Relaxed point defects in FeSn2C6N6 (P-3)

Each is one defect in a periodic cell, named by the atoms that it adds and removes. Nearby atoms may have rearranged, and its site needn't be the most stable one. Unless it was free, the lattice is the bulk crystal's, which may come from another functional.

B in place of one C atom (BC35Fe6N36Sn12, charge -1), loosely relaxed in r2SCAN+rVV10:
90
Lattice="0 12.3532 0 10.6982 6.1766 0 -3.5661 6.1766 -10.4342" pbc="T T T"
C -2.43 7.197 -9.402
C 0.317 10.834 -9.385
C -1.466 12.834 -9.402
C 5.64 12.807 -9.448
C 1.136 13.447 -9.394
C 3.904 17.046 -9.394
C 2.087 19.029 -9.423
C 4.722 19.589 -9.417
C 7.453 23.177 -9.417
N -1.721 7.898 -8.78
N 0.537 9.853 -8.774
N -2.424 13.148 -8.799
N 4.67 13.073 -8.84
N 1.778 14.222 -8.789
N -3.001 16.029 -8.804
N 4.184 16.093 -8.769
N 1.115 19.309 -8.827
N 5.449 20.284 -8.81
Sn 3.571 10.344 -8.272
Sn 0.051 16.411 -8.275
Sn 7.045 16.313 -8.166
Sn -0.023 8.205 -7.356
Sn 7.14 20.579 -7.365
Sn 3.912 14.482 -7.241
N -1.115 5.459 -6.905
N 3.013 8.69 -6.86
N 5.267 10.64 -6.87
N 6.191 14.831 -6.906
N -1.892 10.492 -6.754
N 2.436 11.575 -6.831
N -0.599 14.851 -6.824
N 1.661 16.849 -6.819
N 6.038 17.857 -6.822
C -2.077 5.702 -6.269
C 6.013 11.311 -6.25
C 1.457 11.868 -6.255
C 3.253 7.722 -6.239
C -1.178 11.251 -6.211
B 6.701 13.837 -6.24
C -0.354 13.859 -6.242
C 2.414 17.532 -6.234
C 5.057 18.107 -6.225
Fe 3.572 6.211 -5.179
Fe -0.021 12.342 -5.201
Fe 7.168 12.296 -5.173
C 2.078 6.669 -4.156
C 0.337 10.83 -4.164
C 5.686 12.81 -4.186
C 1.143 13.391 -4.183
C 8.285 13.409 -4.204
C 3.9 17.031 -4.164
C 4.723 7.245 -4.136
C 7.513 10.778 -4.132
C 9.206 18.985 -4.15
N 1.084 6.913 -3.58
N 0.613 9.852 -3.572
N 4.693 13.104 -3.619
N 1.877 14.101 -3.599
N 8.981 14.166 -3.622
N 4.156 16.037 -3.592
N 5.45 7.95 -3.538
N 7.78 9.802 -3.527
N 8.232 19.242 -3.543
Sn 0.006 4.122 -3.088
Sn 3.58 10.277 -3.077
Sn 7.129 16.477 -3.109
Sn -0.048 8.233 -2.177
Sn 3.587 14.394 -2.19
Sn 7.149 8.222 -2.109
N -0.565 2.503 -1.651
N 1.704 4.415 -1.659
N 5.276 10.592 -1.655
N 2.477 11.608 -1.655
N 9.594 11.625 -1.661
N 6.541 14.852 -1.683
N 8.833 16.754 -1.676
N 6.034 5.422 -1.646
N 2.995 8.668 -1.649
C -0.316 1.513 -1.068
C 2.426 5.121 -1.054
C 3.246 7.683 -1.057
C 5.992 11.312 -1.062
C 1.495 11.87 -1.064
C 8.617 11.89 -1.063
C 6.804 13.879 -1.078
C 9.555 17.469 -1.084
C 5.06 5.693 -1.043
Fe 3.572 6.165 -0.015
Fe 0.002 12.337 -0.039
Fe 7.135 12.371 -0.028

B in place of one C atom (BC35Fe6N36Sn12, charge +1), loosely relaxed in r2SCAN+rVV10:
90
Lattice="0 12.3532 0 10.6982 6.1766 0 -3.5661 6.1766 -10.4342" pbc="T T T"
Fe 0.006 12.364 -10.418
C 5.649 12.738 -9.496
C 3.934 17.046 -9.508
C -2.444 7.191 -9.375
C -1.505 12.818 -9.412
C 1.184 13.429 -9.428
C -3.138 16.994 -9.434
C 2.08 19 -9.379
C 4.661 19.691 -9.437
C 0.342 10.862 -9.333
N 4.646 13.017 -8.953
N 4.193 16.006 -9.025
N -2.521 13.075 -8.872
N 1.969 14.122 -8.895
N -2.721 16.081 -8.799
N 1.105 19.24 -8.768
N 5.265 20.525 -8.841
N -1.775 7.912 -8.73
N 0.583 9.887 -8.719
Sn 3.732 10.029 -8.325
Sn -0.37 16.449 -8.312
Sn 6.956 16.255 -8.056
Sn 3.704 14.427 -7.657
Sn 7.135 20.502 -7.386
Sn -0.017 8.236 -7.327
N 5.3 10.52 -6.88
N 6.073 17.986 -6.872
N -1.224 5.478 -6.818
N 2.998 8.565 -6.814
N 5.607 14.782 -6.815
N -0.764 14.856 -6.844
N -1.885 10.55 -6.678
N 2.567 15.961 -6.659
N 2.798 12.772 -6.593
C 3.212 7.549 -6.257
C -1.077 11.295 -6.249
C 5.936 11.281 -6.239
C 8.481 11.95 -6.247
C 1.736 12.47 -6.165
B 6.26 13.819 -6.181
C -0.381 13.922 -6.235
C 2.822 17.004 -6.161
C 5.105 18.093 -6.204
Fe 0.089 12.435 -5.232
Fe 7.008 12.359 -5.191
Fe 3.593 18.409 -5.188
C 0.467 10.86 -4.279
C 8.172 13.481 -4.258
C 2.041 6.523 -4.24
C 4.69 7.181 -4.163
C 7.435 10.838 -4.154
C -1.426 12.809 -4.197
C 5.571 12.827 -4.11
C 1.129 13.466 -4.07
C 3.951 16.986 -4.029
N 1.044 6.845 -3.708
N 0.678 9.84 -3.734
N 8.941 14.2 -3.724
N 5.434 7.896 -3.602
N 7.727 9.846 -3.59
N 8.288 19.257 -3.614
N 4.619 13.108 -3.476
N 1.825 14.152 -3.417
N 4.173 16.031 -3.384
Sn -0.007 4.099 -3.053
Sn 3.628 10.263 -3.101
Sn 7.099 16.524 -3.109
Sn -0.032 8.24 -2.32
Sn 7.152 8.222 -2.177
Sn 3.552 14.392 -2
N 2.986 8.639 -1.696
N 2.491 11.55 -1.657
N 9.576 11.679 -1.701
N 6.557 14.915 -1.654
N 8.871 16.753 -1.737
N 1.657 4.443 -1.594
N 6.063 5.47 -1.592
N 10.083 8.682 -1.571
N 5.29 10.587 -1.62
C 3.233 7.678 -1.066
C 5.992 11.338 -1.052
C 1.517 11.845 -1.071
C 8.612 11.963 -1.093
C 6.788 13.93 -1.059
C 9.596 17.441 -1.12
C -0.325 1.501 -1.035
C 2.411 5.126 -1.005
C 5.071 5.712 -1.007
Fe 0.023 12.293 -0.034
Fe 7.146 12.414 -0.02

B in place of one C atom (BC35Fe6N36Sn12, charge +3), loosely relaxed in r2SCAN+rVV10:
90
Lattice="0 12.3532 0 10.6982 6.1766 0 -3.5661 6.1766 -10.4342" pbc="T T T"
Fe -0.157 12.393 -10.405
C 5.629 12.595 -9.566
C 4.063 17.074 -9.605
C 1.083 13.509 -9.515
C -2.469 7.139 -9.388
C 2.144 18.99 -9.391
C 0.324 10.908 -9.348
C -1.58 12.78 -9.25
C -3.084 16.927 -9.292
C 4.702 19.741 -9.301
N 4.238 15.993 -9.18
N 4.627 12.96 -9.075
N 1.947 14.139 -9.028
N -1.793 7.896 -8.793
N 0.597 9.917 -8.776
N 1.142 19.23 -8.825
N 5.307 20.538 -8.661
N -2.547 13.044 -8.637
N -2.708 16.03 -8.615
Sn 3.696 10.023 -8.288
Sn -0.333 16.475 -8.244
Sn 7.009 16.27 -8.071
Sn 3.713 14.421 -7.822
Sn -0.014 8.236 -7.395
Sn 7.131 20.517 -7.194
N 5.591 14.744 -6.923
N -1.2 5.541 -6.783
N 2.937 8.561 -6.779
N 5.212 10.546 -6.807
N 2.597 15.961 -6.788
N 6.12 17.907 -6.802
N -1.834 10.517 -6.681
N 2.782 12.806 -6.699
N -0.698 14.93 -6.726
C 3.185 7.533 -6.261
C -1.045 11.279 -6.252
B 6.231 13.806 -6.25
C 5.902 11.298 -6.217
C 8.484 11.989 -6.243
C 1.743 12.496 -6.226
C -0.363 13.94 -6.183
C 2.845 16.984 -6.25
C 5.125 18.065 -6.193
Fe 0.13 12.428 -5.225
Fe 6.988 12.388 -5.187
Fe 3.58 18.367 -5.213
C 1.998 6.457 -4.353
C 0.523 10.834 -4.349
C 8.155 13.535 -4.336
C 4.619 7.193 -4.155
C -1.415 12.73 -4.169
C 7.475 10.869 -4.144
C 5.548 12.79 -4.147
C 1.113 13.503 -4.104
C 3.986 16.962 -4.097
N 0.978 6.801 -3.884
N 0.722 9.785 -3.86
N 8.964 14.259 -3.873
N 5.348 7.93 -3.6
N 7.782 9.871 -3.597
N 8.286 19.155 -3.595
N 4.531 12.918 -3.533
N 1.707 14.32 -3.477
N 4.37 16.028 -3.473
Sn 3.81 10.62 -3.16
Sn 6.771 16.518 -3.111
Sn 0.138 3.814 -3.032
Sn -0.013 8.206 -2.669
Sn 7.134 8.214 -2.217
Sn 3.552 14.4 -2.059
N 5.896 5.541 -1.606
N 10.075 8.489 -1.568
N 5.431 10.694 -1.64
N 2.605 11.675 -1.625
N 9.865 12.746 -1.554
N 6.395 14.948 -1.602
N 1.719 4.242 -1.541
N 1.804 8.276 -1.538
N 9.699 15.911 -1.538
C -0.344 1.287 -1.059
C 6.17 11.428 -1.09
C 4.893 5.818 -1.048
C 2.566 7.553 -0.992
C 1.615 11.815 -1.004
C 8.837 12.52 -1.014
C 6.769 14.015 -0.989
C 10 16.927 -1.013
C 2.346 5.035 -0.932
Fe 0.068 12.131 -0.011
Fe 7.262 12.516 -0.009

B in place of one C atom (BC35Fe6N36Sn12, atomic moments summing to 0.8 μB), loosely relaxed in r2SCAN+rVV10:
90
Lattice="0 12.3532 0 10.6982 6.1766 0 -3.5661 6.1766 -10.4342" pbc="T T T"
Fe 0.053 12.375 -10.378
C 5.652 12.765 -9.499
C -2.436 7.193 -9.372
C -3.215 16.982 -9.427
C 3.877 17.065 -9.43
C 2.074 19.039 -9.408
C 4.712 19.607 -9.408
C 0.325 10.843 -9.336
C -1.445 12.832 -9.343
C 1.219 13.413 -9.325
N 4.641 13.018 -8.947
N 4.14 16.077 -8.85
N -2.434 13.088 -8.762
N -2.958 16.016 -8.811
N 1.102 19.298 -8.8
N 5.439 20.303 -8.802
N -1.757 7.898 -8.722
N 0.519 9.854 -8.732
N 1.953 14.133 -8.748
Sn 3.544 10.299 -8.265
Sn 0.028 16.453 -8.249
Sn 7.028 16.341 -8.146
Sn 3.865 14.437 -7.535
Sn 7.139 20.579 -7.365
Sn -0.018 8.2 -7.318
N -1.101 5.445 -6.86
N 5.274 10.632 -6.896
N 5.967 14.789 -6.944
N 2.976 8.702 -6.819
N 2.49 11.676 -6.847
N -0.59 14.839 -6.841
N 1.735 16.745 -6.834
N 6.017 17.846 -6.835
N -1.953 10.466 -6.687
C -2.084 5.721 -6.269
C 6.005 11.316 -6.276
C 1.486 11.896 -6.271
C -0.35 13.842 -6.266
B 6.549 13.822 -6.252
C 3.227 7.718 -6.227
C -1.197 11.226 -6.197
C 2.434 17.48 -6.239
C 5.04 18.102 -6.232
Fe 3.561 6.194 -5.191
Fe -0.008 12.324 -5.225
Fe 7.139 12.341 -5.214
C 2.071 6.655 -4.162
C 0.361 10.818 -4.183
C 7.499 10.816 -4.159
C 5.667 12.822 -4.189
C 1.145 13.387 -4.202
C 8.268 13.441 -4.225
C 3.896 17.026 -4.159
C 9.223 18.986 -4.17
C 4.714 7.231 -4.145
N 1.08 6.905 -3.58
N 5.45 7.928 -3.55
N 0.643 9.846 -3.584
N 7.761 9.837 -3.56
N 4.682 13.101 -3.605
N 1.874 14.098 -3.614
N 8.982 14.171 -3.634
N 4.153 16.037 -3.578
N 8.256 19.263 -3.562
Sn 0.039 4.154 -3.051
Sn 3.59 10.258 -3.079
Sn 7.123 16.498 -3.106
Sn -0.043 8.24 -2.178
Sn 3.573 14.396 -2.177
Sn 7.15 8.241 -2.147
N 5.286 10.596 -1.658
N 2.5 11.61 -1.66
N 9.585 11.636 -1.651
N 6.542 14.878 -1.68
N 8.857 16.76 -1.699
N -0.534 2.512 -1.632
N 1.723 4.476 -1.605
N 6.048 5.439 -1.619
N 3.003 8.672 -1.619
C -0.288 1.513 -1.065
C 5.986 11.33 -1.064
C 1.524 11.87 -1.062
C 8.608 11.913 -1.06
C 6.794 13.907 -1.071
C 9.589 17.464 -1.107
C 2.454 5.165 -0.996
C 5.088 5.712 -0.998
C 3.272 7.711 -0.997
Fe 0.021 12.328 -0.037
Fe 7.121 12.391 -0.022

B in place of one C atom (BC35Fe6N36Sn12, charge +2, atomic moments summing to 1 μB), loosely relaxed in r2SCAN+rVV10:
90
Lattice="0 12.3532 0 10.6982 6.1766 0 -3.5661 6.1766 -10.4342" pbc="T T T"
Fe -0.01 12.358 -10.414
C 5.641 12.747 -9.488
C 3.936 17.045 -9.517
C 4.654 19.686 -9.451
C -2.454 7.189 -9.35
C -1.523 12.799 -9.408
C 1.163 13.432 -9.432
C -3.134 16.992 -9.425
C 2.079 18.993 -9.389
C 0.347 10.86 -9.332
N 4.636 13.035 -8.952
N 4.195 16.006 -9.031
N -2.541 13.042 -8.869
N 1.942 14.135 -8.904
N 5.253 20.528 -8.856
N -2.707 16.074 -8.802
N 1.103 19.236 -8.78
N -1.789 7.91 -8.699
N 0.611 9.889 -8.721
Sn 3.677 9.99 -8.408
Sn -0.348 16.403 -8.34
Sn 6.986 16.291 -8.065
Sn 3.676 14.441 -7.675
Sn 7.131 20.475 -7.413
Sn 0.006 8.238 -7.345
N 5.267 10.594 -6.937
N -0.767 14.834 -6.86
N 6.083 17.996 -6.872
N -1.206 5.421 -6.784
N 3.015 8.569 -6.834
N 5.584 14.774 -6.803
N -1.877 10.553 -6.682
N 2.56 15.971 -6.667
N 2.794 12.8 -6.59
C 3.228 7.557 -6.267
C 5.912 11.342 -6.307
C -1.07 11.292 -6.242
C 8.517 11.901 -6.204
C 1.736 12.484 -6.16
B 6.218 13.833 -6.155
C -0.389 13.91 -6.233
C 2.822 17.013 -6.17
C 5.113 18.098 -6.203
Fe 0.091 12.433 -5.221
Fe 7.014 12.359 -5.158
Fe 3.596 18.415 -5.194
C 0.481 10.866 -4.265
C 8.195 13.562 -4.32
C 2.046 6.532 -4.248
C 4.691 7.176 -4.153
C -1.427 12.789 -4.179
C 7.419 10.769 -4.147
C 5.547 12.844 -4.093
C 1.12 13.47 -4.058
C 3.944 16.993 -4.029
N 8.969 14.263 -3.785
N 1.05 6.855 -3.714
N 0.711 9.853 -3.713
N 5.437 7.876 -3.573
N 7.714 9.78 -3.594
N 8.287 19.214 -3.585
N 4.601 13.135 -3.466
N 1.808 14.164 -3.403
N 4.158 16.043 -3.373
Sn 3.607 10.247 -3.073
Sn 7.094 16.556 -3.084
Sn 0.005 4.079 -3.042
Sn 0.032 8.259 -2.314
Sn 7.142 8.136 -2.12
Sn 3.502 14.434 -1.967
N 2.915 8.617 -1.693
N 9.571 11.695 -1.729
N 6.547 14.918 -1.654
N 8.875 16.743 -1.722
N 1.66 4.419 -1.586
N 6.066 5.499 -1.571
N 10.074 8.681 -1.556
N 5.283 10.561 -1.607
N 2.489 11.552 -1.643
C 3.196 7.662 -1.064
C 5.985 11.322 -1.053
C 1.517 11.849 -1.057
C 8.608 11.967 -1.114
C 6.776 13.927 -1.068
C 9.597 17.436 -1.106
C -0.331 1.501 -1.019
C 2.407 5.114 -1.002
C 5.06 5.719 -0.999
Fe 0.02 12.292 -0.018
Fe 7.145 12.409 -0.033

O in place of one N atom (C36Fe6N35OSn12, charge +1), loosely relaxed in r2SCAN+rVV10:
90
Lattice="0 12.3532 0 10.6982 6.1766 0 -3.5661 6.1766 -10.4342" pbc="T T T"
Fe -0.023 12.365 -10.423
Fe 7.131 12.36 -10.404
Fe 3.568 18.54 -10.433
C -2.431 7.243 -9.354
C 0.33 10.839 -9.393
C -1.503 12.789 -9.402
C 1.133 13.4 -9.389
C 3.886 17.015 -9.395
C 2.082 19.01 -9.394
C 4.718 19.589 -9.398
C 7.482 23.179 -9.395
C 5.658 12.833 -9.35
N 0.601 9.863 -8.798
N -2.512 12.925 -8.791
N 1.852 14.116 -8.796
N -2.946 16.003 -8.832
N 4.114 16.028 -8.801
N 1.103 19.272 -8.797
N 5.445 20.299 -8.803
N -1.721 7.957 -8.746
N 4.692 13.109 -8.738
Sn 7.256 16.866 -8.475
Sn 3.543 10.286 -8.294
Sn 0.027 16.457 -8.312
Sn 0.019 8.241 -7.363
Sn 3.502 14.438 -7.366
Sn 7.116 20.647 -7.365
N 2.973 8.66 -6.875
N 5.298 10.542 -6.865
N -1.895 10.635 -6.887
N -0.595 14.817 -6.91
N 1.709 16.746 -6.868
N 6.035 17.83 -6.91
N -1.097 5.39 -6.845
N 2.462 11.602 -6.847
O 6.569 14.778 -6.774
C -2.071 5.669 -6.258
C 3.238 7.683 -6.278
C -1.16 11.312 -6.263
C 5.994 11.274 -6.267
C 1.482 11.872 -6.255
C -0.337 13.854 -6.284
C 2.422 17.469 -6.273
C 5.057 18.057 -6.294
C 6.819 13.801 -6.213
Fe -0.007 12.346 -5.221
Fe 7.132 12.363 -5.239
Fe 3.579 18.514 -5.24
C 2.103 6.644 -4.184
C 4.724 7.211 -4.188
C 0.322 10.834 -4.167
C 7.453 10.83 -4.173
C 5.649 12.824 -4.175
C 1.145 13.399 -4.177
C 8.301 13.379 -4.17
C 3.907 16.999 -4.188
C 9.215 19.006 -4.174
N 1.139 6.926 -3.574
N 5.437 7.918 -3.576
N 0.579 9.859 -3.562
N 7.691 9.855 -3.571
N 4.683 13.099 -3.572
N 1.863 14.108 -3.574
N 9.029 14.073 -3.57
N 4.15 16.022 -3.58
N 8.245 19.273 -3.566
Sn -0.007 4.099 -3.06
Sn 3.555 10.311 -3.057
Sn 7.142 16.486 -3.038
Sn 0.038 8.237 -2.133
Sn 7.117 8.212 -2.124
Sn 3.548 14.425 -2.13
N 1.704 4.407 -1.644
N 6.006 5.444 -1.632
N 2.964 8.683 -1.637
N 10.109 8.671 -1.628
N 5.258 10.6 -1.632
N 2.448 11.626 -1.628
N 9.596 11.601 -1.625
N 6.545 14.859 -1.637
N 8.824 16.784 -1.614
C 2.414 5.132 -1.05
C -0.336 1.522 -1.017
C 5.028 5.711 -1.04
C 3.219 7.705 -1.039
C 5.981 11.314 -1.041
C 1.476 11.898 -1.024
C 8.614 11.881 -1.041
C 6.802 13.876 -1.045
C 9.547 17.493 -1.016

O in place of one N atom (C36Fe6N35OSn12, charge -1), loosely relaxed in r2SCAN+rVV10:
90
Lattice="0 12.3532 0 10.6982 6.1766 0 -3.5661 6.1766 -10.4342" pbc="T T T"
Fe 3.595 18.413 -10.371
C -2.385 7.247 -9.517
C 0.344 10.856 -9.401
C -1.511 12.842 -9.432
C 5.7 12.825 -9.389
C 1.012 13.538 -9.414
C 2.111 18.94 -9.355
C 7.45 23.194 -9.444
C 3.984 16.913 -9.256
C 4.734 19.48 -9.341
N -1.644 7.986 -8.984
N 0.643 9.885 -8.806
N -2.466 13.134 -8.809
N 1.521 14.405 -8.805
N 1.133 19.292 -8.809
N 5.433 20.22 -8.755
N 7.645 22.208 -8.838
N 4.793 13.093 -8.691
N 4.34 16.019 -8.578
Sn 3.535 10.268 -8.262
Sn 0.078 16.398 -8.288
Sn 7.242 16.504 -8.267
Sn -0.073 8.198 -7.406
Sn 7.126 20.648 -7.351
N -1.735 10.755 -6.96
Sn 4.089 14.356 -6.982
N -1.218 5.646 -6.948
N 5.272 10.481 -6.882
N 2.98 8.624 -6.845
N 2.471 11.568 -6.818
O 7.288 14.818 -6.808
N -0.666 14.934 -6.765
N 1.619 16.869 -6.793
N 6.097 17.668 -6.726
C 8.468 12.035 -6.38
C 6.419 14.01 -6.411
C 5.895 11.302 -6.3
C -1.055 11.431 -6.286
C 3.267 7.658 -6.24
C 1.524 11.935 -6.231
C -0.325 13.965 -6.191
C 2.424 17.494 -6.217
C 5.108 17.99 -6.176
Fe 6.978 12.417 -5.286
Fe 0.048 12.433 -5.181
Fe 3.606 18.508 -5.17
C 8.155 13.477 -4.306
C 2.097 6.64 -4.179
C 0.345 10.871 -4.188
C 7.406 10.893 -4.235
C 5.554 12.845 -4.187
C 9.236 19.037 -4.163
C 4.739 7.222 -4.142
C 1.179 13.461 -4.121
C 3.922 17.001 -4.114
N 8.936 14.13 -3.709
N 1.08 6.9 -3.648
N 5.441 7.965 -3.56
N 0.553 9.852 -3.64
N 7.704 9.924 -3.628
N 8.234 19.286 -3.598
N 4.612 13.069 -3.51
N 1.879 14.178 -3.505
N 4.193 16.025 -3.515
Sn -0.018 4.121 -3.115
Sn 3.592 10.286 -3.09
Sn 7.109 16.42 -3.026
Sn -0.091 8.212 -2.264
Sn 7.165 8.305 -2.186
Sn 3.573 14.405 -2.085
N 1.667 4.411 -1.666
N 2.943 8.66 -1.691
N 10.071 8.679 -1.683
N 2.465 11.598 -1.678
N 9.579 11.612 -1.672
N 8.839 16.728 -1.653
N 6.037 5.383 -1.574
N 5.254 10.557 -1.616
N 6.613 14.745 -1.593
C -0.357 1.518 -1.099
C 2.397 5.114 -1.067
C 3.193 7.676 -1.097
C 1.476 11.868 -1.103
C 9.545 17.47 -1.074
C 5.046 5.697 -1.022
C 5.994 11.212 -0.979
C 8.624 11.801 -1.012
C 6.84 13.759 -0.993
Fe 0.003 12.356 -0.068
Fe 3.532 6.175 -0.035

O in place of one N atom (C36Fe6N35OSn12, charge -3), loosely relaxed in r2SCAN+rVV10:
90
Lattice="0 12.3532 0 10.6982 6.1766 0 -3.5661 6.1766 -10.4342" pbc="T T T"
Fe 3.537 18.498 -10.369
Fe -0.032 12.361 -10.327
C 5.696 12.781 -9.393
C 7.474 23.154 -9.416
C -2.436 7.18 -9.349
C 0.268 10.814 -9.298
C -1.512 12.834 -9.288
C 1.165 13.385 -9.278
C 3.893 16.984 -9.322
C 2.043 18.986 -9.336
C 4.694 19.543 -9.343
N 4.744 13.059 -8.763
N -2.969 16.015 -8.792
N 5.429 20.25 -8.76
N -1.778 7.904 -8.697
N 0.459 9.821 -8.698
N -2.486 13.11 -8.688
N 1.949 14.04 -8.693
N 4.192 16.018 -8.723
N 1.063 19.255 -8.745
Sn 3.6 10.281 -8.292
Sn -0.062 16.535 -8.211
Sn 7.134 16.313 -8.111
Sn 3.78 14.353 -7.265
Sn 7.064 20.675 -7.292
Sn -0.132 8.131 -7.217
N 5.323 10.389 -6.985
N 2.953 8.674 -6.862
N -1.066 5.559 -6.842
N 2.537 11.613 -6.839
O 6.458 14.795 -6.808
N -0.624 14.9 -6.802
N 1.693 16.759 -6.821
N -1.852 10.52 -6.723
N 6.039 17.762 -6.739
C -2.111 5.661 -6.258
C 3.212 7.701 -6.258
C 5.976 11.173 -6.344
C 1.537 11.904 -6.294
C -0.32 13.897 -6.269
C -1.107 11.282 -6.228
C 2.422 17.476 -6.243
C 5.048 18.061 -6.184
C 7.155 14.049 -5.908
Fe 7.064 12.122 -5.294
Fe 0.056 12.373 -5.252
Fe 3.536 6.198 -5.2
C 8.035 14.064 -4.945
C 1.965 6.634 -4.262
C 4.689 7.252 -4.164
C 0.473 10.862 -4.245
C 5.666 12.716 -4.243
C -1.422 12.843 -4.207
C 1.201 13.409 -4.201
C 7.529 10.79 -4.148
C 3.843 17.043 -4.136
N 8.717 14.721 -3.968
N 0.887 6.815 -3.828
N 0.813 9.883 -3.686
N 5.445 7.967 -3.618
N 4.711 13.085 -3.631
N 1.92 14.079 -3.559
N 4.069 16.038 -3.579
N 8.301 19.323 -3.632
N 7.894 9.86 -3.482
Sn 7.316 16.24 -3.374
Sn -0.095 4.12 -3.077
Sn 3.574 10.239 -3.075
Sn -0.442 8.229 -2.592
Sn 7.158 8.209 -2.175
Sn 3.695 14.359 -2.192
N 8.901 16.81 -1.782
N 9.507 11.631 -1.662
N 6.609 14.775 -1.693
N 1.624 4.527 -1.611
N 6.057 5.646 -1.554
N 3.026 8.641 -1.626
N 10.153 8.686 -1.588
N 5.269 10.571 -1.62
N 2.492 11.581 -1.636
C 9.588 17.488 -1.116
C -0.292 1.514 -1.02
C 2.374 5.174 -0.977
C 3.225 7.688 -0.967
C 5.967 11.277 -0.993
C 1.517 11.857 -1.042
C 8.561 11.866 -1.007
C 6.803 13.83 -1.023
C 5.06 5.775 -0.947
Fe 0.031 12.328 -0.011

O in place of one N atom (C36Fe6N35OSn12, charge -2, atomic moments summing to 0.7 μB), loosely relaxed in r2SCAN+rVV10:
90
Lattice="0 12.3532 0 10.6982 6.1766 0 -3.5661 6.1766 -10.4342" pbc="T T T"
Fe -3.542 18.506 -10.425
Fe 3.55 18.513 -10.409
Fe -0.024 12.351 -10.348
C 5.688 12.803 -9.376
C 3.886 17.001 -9.354
C 2.061 19 -9.384
C 4.705 19.552 -9.367
C 7.474 23.147 -9.406
C -2.432 7.184 -9.335
C 0.288 10.807 -9.337
C -1.511 12.801 -9.311
C 1.16 13.376 -9.31
N 4.734 13.096 -8.757
N -2.966 15.994 -8.805
N 1.078 19.262 -8.794
N 5.432 20.252 -8.766
N -1.77 7.91 -8.688
N 0.501 9.812 -8.746
N -2.487 13.056 -8.704
N 1.931 14.049 -8.729
N 4.16 16.034 -8.745
Sn 3.612 10.281 -8.299
Sn -0.027 16.501 -8.246
Sn 7.131 16.335 -8.071
Sn -0.032 8.17 -7.292
Sn 3.664 14.383 -7.292
Sn 7.1 20.622 -7.316
N 5.309 10.467 -6.955
N -1.078 5.481 -6.871
N 2.965 8.671 -6.877
N 2.52 11.608 -6.862
N -0.596 14.869 -6.84
N 1.701 16.766 -6.85
N -1.829 10.52 -6.738
O 6.489 14.841 -6.686
N 6.031 17.779 -6.733
C -2.097 5.652 -6.278
C 3.211 7.702 -6.26
C 5.989 11.218 -6.322
C 1.535 11.889 -6.287
C -0.302 13.881 -6.275
C 2.411 17.487 -6.253
C -1.098 11.286 -6.227
C 5.033 18.067 -6.183
C 7.085 14.034 -5.829
Fe 7.103 12.192 -5.258
Fe 3.524 6.198 -5.194
Fe 0.059 12.365 -5.243
C 7.975 13.982 -4.794
C 1.955 6.647 -4.251
C 4.677 7.249 -4.155
C 0.408 10.842 -4.222
C 5.672 12.707 -4.191
C -1.419 12.855 -4.203
C 1.207 13.392 -4.184
C 7.556 10.791 -4.139
C 3.835 17.031 -4.144
N 8.683 14.7 -3.943
N 0.89 6.854 -3.794
N 0.67 9.843 -3.659
N 5.437 7.958 -3.604
N 4.708 13.047 -3.586
N 4.076 16.023 -3.595
N 8.303 19.331 -3.626
N 7.877 9.846 -3.488
N 1.928 14.064 -3.547
Sn 7.302 16.361 -3.327
Sn -0.055 4.109 -3.081
Sn 3.566 10.241 -3.062
Sn -0.444 8.2 -2.5
Sn 7.14 8.2 -2.166
Sn 3.678 14.372 -2.186
N 8.893 16.835 -1.776
N 9.525 11.609 -1.683
N 6.679 14.813 -1.725
N -0.538 2.502 -1.591
N 1.644 4.498 -1.624
N 6.061 5.62 -1.575
N 3.019 8.651 -1.615
N 5.271 10.573 -1.636
N 2.484 11.588 -1.624
C 6.843 13.855 -1.065
C 9.582 17.505 -1.103
C -0.291 1.513 -1.01
C 2.39 5.155 -0.997
C 5.061 5.762 -0.975
C 3.22 7.684 -0.981
C 5.975 11.288 -1.025
C 1.51 11.862 -1.026
C 8.578 11.859 -1.036
